Relaxed structures from a DFT study of interstitial H in amorphous In-Ga oxide (In:Ga = 3:1)

They can include metastable forms and reference structures, such as a clean host or a free molecule. Learned potentials proposed many of the starting structures, and made any amorphous part.

A periodic cell (Ga18HIn54O108, charge -1), relaxed in HSE06:
181
Lattice="13.2629 0 0 0 13.2629 0 0 0 13.2629" pbc="T T T"
O 8.52 6.031 0.001
Ga 1.981 3.376 0.05
O 4.315 10.016 0.087
O 1.514 1.331 0.153
O 9.165 1.274 0.153
O 5.142 7.508 0.439
O 10.602 8.804 0.48
Ga 7.379 1.451 0.57
O 0.576 4.361 0.829
O 12.262 11.685 0.838
O 3.966 12.649 0.818
O 7.698 9.096 0.961
In 7.385 4.782 1.143
O 0.972 9.255 1.111
In 2.55 10.773 1.125
O 9.438 11.428 1.08
In 11.923 5.123 1.191
H 4.955 1.769 1.482
In 10.366 2.284 1.47
In 3.991 6.12 1.503
In 9.107 7.602 1.498
O 2.012 6.742 1.59
In 5.597 9.228 1.636
O 6.281 11.374 1.644
O 2.575 2.975 1.865
O 5.498 4.784 1.855
In 11.2 10.24 1.937
O 10.53 6.228 2.161
O 7.119 0.943 2.306
In 1.783 1.055 2.256
O 8.691 3.55 2.276
O 11.714 3.432 2.356
O 1.438 12.102 2.384
In 4.567 3.102 2.626
In 8.097 10.735 2.588
In 5.301 13.083 2.557
In 1.36 4.633 2.779
O 7.867 6.347 2.783
In 0.577 7.914 2.759
O 9.616 9.244 3.033
O 3.567 10.26 2.986
O 4.635 7.616 3.091
O 13.235 0.863 3.294
Ga 13.061 12.299 3.307
O 3.456 0.46 3.416
O 10.145 1.391 3.373
O 13.175 6.048 3.415
O 11.312 11.837 3.356
O 3.359 4.888 3.498
O 12.411 9.262 3.514
In 9.548 5.168 3.625
O 6.652 9.344 3.566
In 7.929 2.195 3.856
In 6.514 7.199 4.04
Ga 3.521 8.701 4.114
In 2.756 11.881 4.123
Ga 10.037 12.955 4.123
In 12.126 2.423 4.231
O 8.518 11.972 4.179
O 5.721 2.492 4.279
O 0.788 3.35 4.264
O 1.718 8.594 4.346
O 5.638 12.07 4.407
In 10.687 8.897 4.777
O 11.031 4.209 4.872
O 0.572 11.571 4.892
O 8.345 3.99 5.003
Ga 5.952 10.337 4.982
O 5.787 5.449 5.069
O 10.095 6.842 5.052
Ga 3.95 5.303 5.171
Ga 0.296 9.669 5.3
In 12.268 5.844 5.442
O 8.379 1.097 5.549
O 4.488 9.364 5.543
O 10.952 0.076 5.687
O 3.485 6.963 5.819
O 12.836 7.798 5.851
In 7.118 12.745 5.883
In 4.734 2.027 6.026
O 6.971 7.668 6.013
O 2.69 1.501 6.053
Ga 6.99 4.587 6.135
O 11.902 10.232 6.107
O 3.045 11.865 6.097
In 1.381 3.159 6.215
O 12.551 2.461 6.378
O 3.612 3.959 6.396
O 9.486 9.256 6.485
O 6.929 10.696 6.48
O 0.911 5.271 6.636
In 1.535 7.362 6.58
In 9.945 4.011 6.659
In 12.364 12.222 6.738
In 8.883 7.212 6.76
O 1.46 9.446 6.834
O 5.534 0.39 6.929
Ga 2.431 0.046 7.046
Ga 9.691 0.632 7.023
In 5.134 7.78 6.982
O 6.276 3.284 7.24
O 8.271 5.243 7.327
O 11.239 5.474 7.337
O 8.606 12.457 7.448
Ga 8.513 10.541 7.526
In 3.09 10.424 7.579
O 0.672 0.084 7.694
O 9.406 2.38 7.794
In 11.409 9.374 7.993
O 5.321 6.062 8.143
O 11.182 0.235 8.24
In 12.556 1.886 8.338
In 4.557 4.072 8.344
O 4.682 9.348 8.281
O 1.167 3.076 8.383
O 10.004 7.581 8.512
Ga 1.234 5.082 8.575
O 1.937 6.88 8.569
O 12.553 11.133 8.63
O 3.116 12.439 8.573
O 4.033 2.032 8.746
O 7.527 9.133 8.804
In 5.024 0.138 8.936
In 7.682 2.947 8.906
Ga 11.562 6.368 8.936
O 9.862 10.495 8.893
O 12.554 7.973 8.989
O 6.367 11.818 9.324
Ga 6.024 10.02 9.409
O 12.919 5.132 9.482
In 0.992 12.154 9.501
O 1.984 10.214 9.585
O 2.918 4.578 9.685
Ga 8.779 8.168 9.766
O 6.695 1.316 9.87
In 10.927 12.054 9.859
In 2.443 2.484 10.043
O 6.04 3.981 10.02
In 6.148 6.07 10.011
In 1.157 8.213 9.966
O 12.072 2.167 10.316
O 8.036 6.53 10.314
O 1.71 0.613 10.615
O 8.917 3.464 10.564
In 7.622 12.872 10.728
O 10.994 6.246 10.763
O 9.607 0.191 10.885
O 5.222 9.446 10.958
O 12.786 12.519 11.008
O 4.549 6.563 11.146
In 3.3 10.505 11.199
O 4.358 12.315 11.22
Ga 3.021 5.526 11.308
O 1.351 6.338 11.344
O 9.479 8.629 11.337
In 10.296 2.173 11.438
In 5.782 2.441 11.527
In 12.846 4.903 11.542
In 9.321 5.267 11.54
O 1.057 3.299 11.618
O 13.169 8.968 11.631
In 0.047 1.272 11.814
O 3.779 2.159 11.754
O 2.699 8.525 11.764
O 10.734 11.087 11.821
O 7.417 11.195 11.907
In 11.351 7.982 11.961
Ga 4.528 8.178 12.126
In 3.042 0.251 12.375
In 13.038 10.91 12.388
O 6.493 0.508 12.499
O 11.006 4.091 12.545
O 1.852 11.466 12.469
In 8.95 10.075 12.713
In 5.646 11.758 12.908
O 11.603 1.265 13.012
O 3.235 4.782 12.979
O 12.546 6.581 13.048
O 6.945 3.123 13.117
In 1.198 7.62 13.051
In 10.551 12.724 13.139

A periodic cell (Ga18HIn54O108, charge -1), relaxed in r2SCAN:
181
Lattice="13.2629 0 0 0 13.2629 0 0 0 13.2629" pbc="T T T"
Ga 2.075 3.37 0.029
O 8.569 6.079 0.007
O 4.342 10.064 0.075
O 1.473 1.305 0.218
Ga 7.246 1.609 0.406
O 8.954 1.01 0.535
O 5.16 7.535 0.457
O 10.659 8.805 0.51
O 3.99 12.659 0.847
O 0.629 4.272 0.886
O 12.275 11.764 0.851
O 7.697 9.093 1.003
In 7.4 4.787 1.081
In 11.938 5.054 1.147
O 0.957 9.294 1.129
O 9.478 11.371 1.134
In 2.559 10.799 1.163
In 10.281 2.225 1.51
In 4.007 6.118 1.492
In 9.157 7.602 1.523
O 5.869 1.701 1.604
O 2.014 6.76 1.619
O 6.381 11.451 1.627
In 5.564 9.269 1.677
O 2.78 2.927 1.778
O 5.511 4.754 1.778
In 11.256 10.267 1.96
O 10.593 6.209 2.167
In 1.827 1.108 2.348
O 11.65 3.408 2.35
O 8.625 3.493 2.265
In 5.459 13.137 2.521
In 8.143 10.697 2.632
O 1.594 12.094 2.604
In 4.656 3.095 2.672
In 1.403 4.654 2.783
O 7.896 6.312 2.765
In 0.573 7.927 2.786
O 3.697 10.16 2.927
O 4.665 7.568 3.114
O 9.656 9.214 3.059
H 7.345 0.583 3.185
O 13.229 0.848 3.263
O 3.638 0.646 3.409
O 11.359 11.846 3.393
Ga 13.141 12.293 3.44
O 10.149 1.387 3.478
O 3.391 4.89 3.48
O 13.221 6.042 3.477
In 9.57 5.119 3.591
O 6.678 9.343 3.587
O 12.442 9.3 3.558
In 7.944 2.138 3.945
In 6.561 7.179 4.035
Ga 3.528 8.631 4.139
In 3.217 11.935 4.1
In 12.132 2.4 4.212
O 0.884 3.225 4.167
Ga 10.069 12.915 4.173
O 8.53 11.931 4.276
O 5.767 2.611 4.36
O 1.718 8.634 4.38
O 5.499 12 4.402
In 10.692 8.865 4.825
O 11.057 4.186 4.859
O 8.38 3.957 5.008
Ga 5.977 10.288 5.017
O 5.796 5.451 5.067
O 10.063 6.799 5.054
O 0.446 11.636 5.09
Ga 3.959 5.305 5.16
Ga 0.27 9.725 5.336
In 12.242 5.853 5.444
O 4.465 9.379 5.562
O 10.92 0.068 5.755
O 8.337 1.132 5.758
O 3.474 6.982 5.758
O 12.777 7.819 5.866
O 2.674 1.475 6.039
In 4.714 2.002 6.019
O 6.974 7.685 6.017
In 7.119 12.736 5.958
Ga 6.975 4.521 6.097
O 2.953 11.827 6.071
In 1.392 3.164 6.173
O 11.829 10.206 6.151
O 12.568 2.468 6.352
O 3.581 3.963 6.382
In 1.509 7.372 6.54
O 9.427 9.215 6.507
O 6.904 10.701 6.517
In 9.973 3.961 6.65
O 0.897 5.273 6.589
In 8.871 7.15 6.794
In 12.353 12.203 6.77
O 5.445 0.315 6.91
O 1.395 9.445 6.89
Ga 2.369 0.018 7.02
In 5.12 7.785 6.972
Ga 9.68 0.611 7.105
O 6.233 3.244 7.21
O 11.206 5.481 7.332
O 8.233 5.154 7.357
In 3.063 10.412 7.588
Ga 8.509 10.497 7.566
O 8.606 12.412 7.567
O 0.646 0.116 7.745
O 9.506 2.377 7.875
In 11.423 9.34 8.022
O 5.295 6.065 8.107
O 11.177 0.222 8.31
In 12.574 1.881 8.322
In 4.537 4.077 8.332
O 4.656 9.329 8.306
O 1.195 3.089 8.351
Ga 1.25 5.085 8.538
O 1.967 6.874 8.527
O 10.018 7.566 8.529
O 3.073 12.431 8.558
O 12.551 11.113 8.678
O 4.038 2.041 8.824
In 7.707 3.023 8.84
O 7.508 9.121 8.795
Ga 11.566 6.349 8.936
In 4.981 0.125 8.955
O 12.579 7.939 9.006
O 9.843 10.406 8.976
O 6.346 11.814 9.309
O 12.926 5.1 9.433
Ga 6.009 10.02 9.403
In 0.986 12.169 9.544
O 1.988 10.215 9.609
O 2.916 4.591 9.69
O 6.72 1.349 9.757
Ga 8.816 8.237 9.771
In 10.918 12.024 9.898
O 6.044 4.032 9.954
In 6.165 6.126 9.961
In 1.181 8.211 9.954
In 2.4 2.5 10.064
O 12.161 2.199 10.316
O 8.058 6.57 10.278
O 8.983 3.541 10.463
O 1.706 0.621 10.665
In 7.634 12.905 10.656
O 11.036 6.244 10.769
O 9.618 0.229 10.966
O 5.255 9.48 10.982
O 4.57 6.606 11.121
O 12.764 12.542 11.056
In 3.305 10.525 11.226
O 4.342 12.364 11.196
In 10.346 2.245 11.311
Ga 3.035 5.581 11.283
O 1.35 6.368 11.307
In 5.734 2.481 11.394
O 9.471 8.585 11.392
In 12.86 4.911 11.502
In 9.31 5.306 11.525
O 1.061 3.305 11.649
O 13.192 8.975 11.643
O 3.731 2.242 11.844
O 2.726 8.531 11.79
O 10.719 11.068 11.846
In 0.019 1.264 11.899
O 7.463 11.239 11.896
In 11.377 7.974 11.983
Ga 4.563 8.201 12.139
O 6.47 0.56 12.333
In 3.035 0.274 12.421
In 13.031 10.913 12.428
O 11.016 4.105 12.513
O 1.855 11.488 12.505
In 8.94 10.058 12.745
O 7.121 3.266 12.816
In 5.674 11.797 12.877
O 11.441 1.331 12.995
O 3.233 4.87 12.969
O 12.589 6.555 13.062
In 1.216 7.639 13.062
In 10.461 12.733 13.145

A periodic cell (Ga18HIn54O108, charge -1), relaxed in HSE06:
181
Lattice="13.2629 0 0 0 13.2629 0 0 0 13.2629" pbc="T T T"
O 8.564 6.056 0.001
Ga 2.046 3.366 0.058
O 4.338 10.07 0.072
O 1.472 1.293 0.206
Ga 7.247 1.589 0.419
O 5.134 7.55 0.458
O 10.644 8.802 0.505
O 8.959 1.005 0.562
O 12.254 11.734 0.815
O 3.96 12.661 0.846
O 0.628 4.277 0.92
O 7.699 9.092 0.984
In 7.412 4.774 1.088
In 11.934 5.048 1.15
O 0.971 9.267 1.14
O 9.476 11.365 1.114
In 2.547 10.787 1.164
In 10.268 2.21 1.543
In 4.011 6.121 1.49
In 9.15 7.602 1.515
O 5.861 1.676 1.609
O 2.023 6.753 1.62
O 6.378 11.463 1.611
In 5.571 9.276 1.655
O 2.773 2.89 1.796
O 5.515 4.756 1.757
In 11.255 10.27 1.956
O 10.563 6.183 2.142
In 1.86 1.039 2.312
O 11.651 3.394 2.332
O 8.631 3.5 2.281
In 5.436 13.123 2.509
In 4.659 3.101 2.643
In 8.141 10.704 2.604
O 1.589 12.059 2.627
In 1.407 4.67 2.799
O 7.899 6.325 2.775
In 0.578 7.934 2.801
O 3.724 10.17 2.901
O 9.652 9.231 3.044
O 4.666 7.561 3.113
H 7.385 0.627 3.164
O 0.045 0.86 3.325
O 3.631 0.593 3.409
O 11.382 11.872 3.366
O 10.205 1.393 3.505
O 3.396 4.885 3.476
O 13.213 6.056 3.453
Ga 13.159 12.305 3.495
In 9.57 5.139 3.605
O 6.681 9.345 3.557
O 12.419 9.286 3.555
In 7.932 2.16 3.958
In 6.551 7.188 4.025
Ga 3.542 8.649 4.113
In 3.238 11.903 4.1
In 12.155 2.427 4.206
O 0.84 3.327 4.227
O 8.535 11.942 4.229
Ga 10.078 12.917 4.168
O 5.738 2.615 4.343
O 1.742 8.693 4.334
O 5.519 11.995 4.385
In 10.674 8.905 4.813
O 11.057 4.212 4.867
O 8.377 3.97 5.008
Ga 5.998 10.281 5
O 5.802 5.465 5.073
O 10.097 6.84 5.057
O 0.418 11.602 5.129
Ga 3.968 5.3 5.155
In 12.269 5.857 5.439
Ga 0.294 9.677 5.36
O 4.493 9.363 5.531
O 8.352 1.119 5.73
O 3.475 6.967 5.776
O 12.896 7.779 5.836
O 10.896 13.252 5.781
In 7.125 12.743 5.926
In 4.708 2.027 6.01
O 6.963 7.698 6
O 2.674 1.491 6.057
Ga 6.989 4.554 6.108
O 2.948 11.821 6.061
In 1.382 3.163 6.203
O 11.85 10.134 6.182
O 12.572 2.445 6.354
O 3.602 3.965 6.387
O 9.406 9.251 6.485
O 6.915 10.723 6.493
O 0.917 5.256 6.64
In 1.548 7.345 6.599
In 9.972 4.005 6.657
In 8.872 7.204 6.764
In 12.343 12.165 6.78
O 5.465 0.351 6.876
O 1.452 9.419 6.892
Ga 2.358 0.014 7.001
In 5.121 7.781 6.962
Ga 9.671 0.613 7.101
O 6.257 3.275 7.221
O 8.26 5.224 7.315
O 11.236 5.491 7.333
In 3.069 10.428 7.602
Ga 8.506 10.527 7.566
O 8.57 12.441 7.566
O 0.644 0.094 7.739
O 9.474 2.403 7.84
O 5.291 6.077 8.127
In 11.407 9.357 8.067
O 11.164 0.238 8.311
In 12.583 1.856 8.315
In 4.545 4.078 8.334
O 4.674 9.348 8.267
O 1.184 3.073 8.379
O 10.004 7.59 8.517
O 3.085 12.442 8.537
Ga 1.242 5.071 8.572
O 1.954 6.867 8.584
O 12.549 11.128 8.681
O 4.041 2.047 8.811
O 7.52 9.16 8.818
In 4.995 0.145 8.902
In 7.702 2.989 8.855
Ga 11.566 6.363 8.938
O 9.857 10.468 8.944
O 12.576 7.952 9.007
O 6.313 11.829 9.327
Ga 5.998 10.028 9.405
O 12.918 5.115 9.463
In 0.989 12.173 9.538
O 1.981 10.226 9.624
O 2.919 4.574 9.699
O 6.71 1.342 9.767
Ga 8.791 8.207 9.776
In 10.912 12.059 9.897
O 6.048 4.018 9.96
In 6.146 6.104 9.979
In 1.169 8.214 9.98
In 2.413 2.487 10.069
O 12.16 2.169 10.304
O 8.03 6.564 10.301
O 8.982 3.529 10.471
O 1.701 0.618 10.662
In 7.618 12.898 10.668
O 11.006 6.265 10.76
O 9.59 0.249 10.95
O 5.214 9.456 10.955
O 12.771 12.539 11.044
O 4.564 6.578 11.145
In 3.286 10.515 11.249
O 4.32 12.334 11.226
In 10.358 2.241 11.3
Ga 3.026 5.554 11.301
O 1.352 6.356 11.338
In 5.744 2.469 11.404
O 9.483 8.614 11.367
In 12.864 4.913 11.514
In 9.314 5.296 11.521
O 1.057 3.297 11.666
O 13.17 8.967 11.652
O 3.752 2.205 11.811
O 2.706 8.524 11.796
O 10.695 11.101 11.825
In 0.017 1.262 11.891
O 7.439 11.23 11.895
In 11.363 7.964 11.995
Ga 4.543 8.19 12.13
O 6.474 0.551 12.34
In 3.03 0.266 12.409
In 13.018 10.913 12.4
O 11.036 4.112 12.486
O 1.835 11.469 12.52
In 8.935 10.065 12.728
O 7.109 3.244 12.838
In 5.656 11.799 12.874
O 11.432 1.323 12.979
O 3.227 4.836 12.981
O 12.581 6.543 13.059
In 1.208 7.625 13.079
In 10.464 12.732 13.146

A periodic cell (Ga18HIn54O108, charge -1), relaxed in r2SCAN:
181
Lattice="13.2629 0 0 0 13.2629 0 0 0 13.2629" pbc="T T T"
Ga 2.105 3.343 0.049
O 8.56 6.101 0.031
O 4.315 10.09 0.096
O 1.497 1.322 0.187
O 9.038 1.18 0.278
O 5.158 7.508 0.428
Ga 7.263 1.55 0.481
O 10.606 8.799 0.535
O 4.004 12.745 0.823
O 0.719 4.22 1.015
O 7.666 9.117 0.991
O 12.291 11.746 0.959
In 7.367 4.841 1.081
O 0.943 9.278 1.062
O 9.431 11.408 1.135
In 2.57 10.74 1.15
In 10.332 2.437 1.301
In 12.166 5.256 1.485
In 4.027 6.108 1.509
In 9.082 7.617 1.545
O 6.332 11.424 1.639
O 2.039 6.789 1.663
In 5.52 9.241 1.691
O 2.931 2.808 1.761
O 5.485 4.676 1.755
In 11.163 10.244 1.973
O 6.506 1.383 2.17
O 8.625 3.552 2.212
O 10.546 6.268 2.194
In 1.829 1.072 2.3
O 11.628 3.493 2.382
O 1.48 12.079 2.397
In 8.081 10.692 2.637
In 5.242 12.929 2.615
In 4.682 3.117 2.812
O 7.83 6.325 2.788
In 0.628 8.003 2.813
In 1.528 4.658 2.876
O 3.772 10.229 2.955
O 13.169 0.865 3.136
O 4.665 7.584 3.069
O 9.587 9.225 3.101
Ga 13.013 12.299 3.174
O 10.025 1.415 3.266
O 13.203 6.044 3.363
O 11.262 11.828 3.415
O 3.482 0.435 3.491
O 3.478 4.808 3.541
O 12.385 9.299 3.484
In 9.531 5.127 3.568
O 6.658 9.329 3.608
In 7.927 2.165 3.805
In 6.522 7.207 4.104
O 1.729 9.181 4.144
In 2.72 11.749 4.124
O 8.405 12.127 4.095
Ga 10.002 13 4.078
In 12.105 2.381 4.17
O 0.845 3.23 4.181
Ga 3.481 8.515 4.218
O 5.789 2.548 4.427
O 5.578 11.988 4.492
In 10.727 8.848 4.808
O 11.023 4.155 4.856
O 0.5 11.725 4.89
O 8.335 3.984 4.961
O 10.143 6.772 5.01
Ga 5.889 10.249 5.034
O 5.695 5.499 5.117
O 2.819 6.941 5.152
Ga 3.844 5.411 5.312
Ga 0.309 9.815 5.276
In 12.198 5.827 5.417
O 10.919 0.175 5.636
O 8.284 1.138 5.587
O 4.599 9.05 5.642
O 12.794 7.81 5.686
In 7.082 12.699 5.915
O 2.629 1.395 6.033
Ga 6.927 4.51 6.038
O 7.222 7.513 6.045
In 4.66 1.947 6.055
O 11.915 10.259 6.109
O 3.031 11.739 6.102
In 1.361 3.107 6.18
O 12.522 2.463 6.344
O 3.466 3.865 6.311
O 6.964 10.584 6.477
In 9.942 3.883 6.622
O 0.764 5.24 6.65
In 1.367 7.356 6.61
O 9.584 9.154 6.578
In 12.33 12.257 6.704
In 9.091 6.996 6.841
O 1.405 9.433 6.839
O 5.473 0.315 6.97
Ga 9.657 0.615 7.009
Ga 2.386 13.204 7.024
O 6.128 3.289 7.182
O 11.045 5.545 7.327
O 8.185 5.027 7.395
O 4.255 6.133 7.435
In 5.675 7.932 7.363
O 8.631 12.386 7.376
Ga 8.552 10.478 7.546
In 3.068 10.345 7.641
O 0.642 0.076 7.709
O 9.414 2.319 7.83
H 3.457 6.457 7.949
In 11.426 9.38 8.018
O 11.16 0.191 8.221
In 12.55 1.838 8.31
In 4.433 4.055 8.287
O 1.141 3.048 8.362
O 4.771 9.539 8.379
O 1.965 6.827 8.544
Ga 1.153 5.018 8.565
O 10.01 7.56 8.646
O 3.057 12.401 8.588
O 12.572 11.117 8.66
O 3.974 2.023 8.791
In 7.645 3.11 8.81
O 12.629 7.887 8.843
O 7.557 9.218 8.862
O 9.888 10.502 8.93
In 4.963 0.134 8.999
Ga 11.53 6.345 8.978
O 6.434 11.927 9.345
O 12.84 5.06 9.467
In 0.993 12.131 9.538
In 6.145 6.296 9.642
O 1.988 10.15 9.624
Ga 6.098 10.152 9.556
O 2.84 4.572 9.678
O 6.668 1.442 9.824
Ga 8.741 8.152 9.85
O 5.957 4.155 9.854
In 10.948 12.039 9.907
In 1.137 8.181 9.987
In 2.366 2.492 10.07
O 12.117 2.144 10.298
O 8.011 6.539 10.424
O 8.89 3.503 10.477
O 1.7 0.611 10.649
In 7.617 13.015 10.747
O 11.039 6.219 10.844
O 9.628 0.215 10.903
O 4.574 6.525 11.034
O 5.292 9.469 11.05
O 12.792 12.504 11.064
O 4.341 12.332 11.181
In 10.291 2.203 11.309
Ga 3.015 5.564 11.275
O 1.309 6.343 11.3
In 3.316 10.471 11.253
In 5.716 2.603 11.395
O 9.511 8.664 11.374
In 12.765 4.86 11.574
In 9.27 5.256 11.559
O 13.148 8.942 11.642
O 1.016 3.315 11.682
O 3.714 2.265 11.825
O 2.753 8.47 11.789
In 0.023 1.256 11.876
O 10.752 11.107 11.914
O 7.44 11.267 11.889
In 11.345 7.939 12.059
Ga 4.601 8.078 12.065
In 3.035 0.267 12.381
O 6.396 0.581 12.429
O 10.879 3.972 12.523
In 13.032 10.894 12.483
O 1.857 11.469 12.493
In 8.925 10.092 12.74
In 5.659 11.795 12.901
O 11.525 1.296 13.008
O 6.962 3.222 12.959
O 3.21 4.88 12.976
O 12.6 6.502 13.119
In 1.239 7.593 13.066
In 10.495 12.76 13.213

A periodic cell (Ga18HIn54O108, charge -1), relaxed in HSE06:
181
Lattice="13.2629 0 0 0 13.2629 0 0 0 13.2629" pbc="T T T"
O 8.572 6.081 0.033
Ga 2.061 3.355 0.081
O 4.261 10.179 0.147
O 9.111 1.231 0.191
O 1.52 1.321 0.187
Ga 7.338 1.57 0.42
O 5.121 7.555 0.407
O 10.612 8.817 0.532
O 4.081 12.903 0.828
O 12.304 11.679 0.852
O 0.708 4.25 1.036
O 7.684 9.125 0.971
In 7.385 4.834 1.091
O 0.928 9.197 1.123
O 9.457 11.417 1.127
In 2.469 10.669 1.222
In 10.365 2.452 1.285
In 12.166 5.286 1.522
In 4.037 6.13 1.486
In 9.093 7.633 1.532
O 6.351 11.427 1.617
O 5.488 4.694 1.733
O 2.049 6.76 1.691
In 5.507 9.266 1.667
O 2.91 2.812 1.784
In 11.225 10.266 1.981
O 6.695 1.369 2.14
O 8.67 3.579 2.205
O 10.53 6.276 2.198
In 1.939 0.989 2.261
O 11.657 3.493 2.365
In 5.391 13.031 2.533
In 8.106 10.67 2.596
O 1.584 12.052 2.603
In 4.644 3.186 2.821
O 7.837 6.34 2.787
In 1.53 4.702 2.877
In 0.61 8.001 2.884
O 3.769 10.127 2.927
O 4.671 7.556 3.06
O 9.63 9.253 3.096
O 0.071 0.914 3.247
O 10.063 1.421 3.253
O 13.182 6.066 3.347
O 11.356 11.931 3.332
Ga 13.13 12.367 3.45
O 3.646 0.517 3.464
O 3.473 4.82 3.548
O 12.386 9.326 3.521
In 9.528 5.163 3.587
O 6.675 9.311 3.559
In 7.976 2.181 3.776
O 8.402 12.127 4.036
Ga 10.016 12.994 4.041
In 6.503 7.192 4.085
In 3.168 11.799 4.115
In 12.155 2.44 4.156
Ga 3.479 8.481 4.216
O 1.725 9.144 4.203
O 0.786 3.42 4.269
O 5.781 2.531 4.361
O 5.482 11.911 4.424
In 10.739 8.85 4.822
O 8.331 3.988 4.943
O 11.017 4.177 4.863
O 10.145 6.787 5.044
Ga 5.935 10.182 5.012
O 5.692 5.494 5.131
O 0.409 11.751 5.12
O 2.831 6.919 5.173
Ga 3.844 5.392 5.324
Ga 0.352 9.829 5.355
O 8.256 1.116 5.532
In 12.219 5.803 5.459
O 4.629 9.011 5.606
O 10.852 0.078 5.653
O 12.849 7.752 5.682
In 7.074 12.693 5.867
O 2.604 1.378 6.002
In 4.637 1.945 5.982
Ga 6.93 4.501 6.032
O 7.175 7.556 6.019
O 2.949 11.695 6.085
In 1.354 3.099 6.211
O 11.911 10.167 6.16
O 12.529 2.419 6.332
O 3.479 3.826 6.292
O 6.979 10.624 6.424
In 9.924 3.927 6.623
In 1.393 7.333 6.628
O 9.542 9.172 6.567
O 0.784 5.227 6.704
In 9.036 7.051 6.822
In 12.268 12.216 6.754
O 5.448 0.31 6.876
O 1.424 9.399 6.906
Ga 9.619 0.609 6.991
Ga 2.303 13.178 6.967
O 6.135 3.276 7.164
O 8.185 5.07 7.353
O 11.076 5.516 7.352
O 4.203 6.082 7.446
In 5.632 7.873 7.368
O 8.562 12.415 7.395
Ga 8.536 10.497 7.546
O 0.61 0.076 7.736
In 3.05 10.361 7.689
O 9.367 2.334 7.763
H 3.424 6.409 7.973
In 11.397 9.371 8.059
O 11.129 0.205 8.207
In 12.537 1.822 8.302
In 4.433 4.019 8.273
O 4.77 9.535 8.329
O 1.117 3.035 8.383
O 3.037 12.41 8.54
Ga 1.137 5.013 8.6
O 1.939 6.833 8.581
O 9.968 7.55 8.633
O 12.552 11.122 8.673
O 3.949 2.009 8.75
In 7.636 3.076 8.801
In 4.952 0.149 8.904
O 12.584 7.897 8.906
O 7.551 9.259 8.893
O 9.886 10.541 8.897
Ga 11.507 6.342 8.995
O 6.351 11.927 9.353
O 12.832 5.074 9.51
In 0.988 12.142 9.525
In 6.145 6.28 9.629
Ga 6.05 10.142 9.555
O 2.831 4.549 9.672
O 1.974 10.169 9.688
O 6.636 1.43 9.788
O 5.958 4.143 9.824
Ga 8.72 8.152 9.86
In 10.916 12.08 9.89
In 1.117 8.177 10.012
In 2.367 2.475 10.062
O 12.101 2.11 10.289
O 8.883 3.496 10.453
O 7.98 6.556 10.458
O 1.705 0.604 10.662
In 7.589 12.995 10.712
O 9.569 0.258 10.787
O 10.996 6.217 10.852
O 4.561 6.486 11.021
O 5.228 9.463 11.045
O 12.791 12.508 11.032
O 4.301 12.305 11.222
In 10.275 2.179 11.304
Ga 2.998 5.53 11.275
O 1.31 6.336 11.326
In 5.736 2.591 11.377
O 9.524 8.695 11.358
In 3.27 10.471 11.354
In 9.244 5.237 11.549
In 12.736 4.84 11.591
O 1.003 3.305 11.698
O 13.13 8.919 11.663
O 3.747 2.252 11.759
O 2.731 8.456 11.836
In 0.033 1.254 11.863
O 10.693 11.175 11.863
O 7.409 11.267 11.881
Ga 4.574 8.04 12.018
In 11.323 7.921 12.072
In 3.059 0.294 12.378
O 6.438 0.596 12.402
In 13.009 10.885 12.39
O 10.865 3.94 12.489
O 1.821 11.459 12.589
In 8.931 10.126 12.72
O 6.968 3.239 12.938
In 5.64 11.822 12.895
O 11.568 1.278 13.01
O 3.198 4.857 12.978
O 12.578 6.473 13.113
In 1.226 7.546 13.102
In 10.571 12.746 13.252
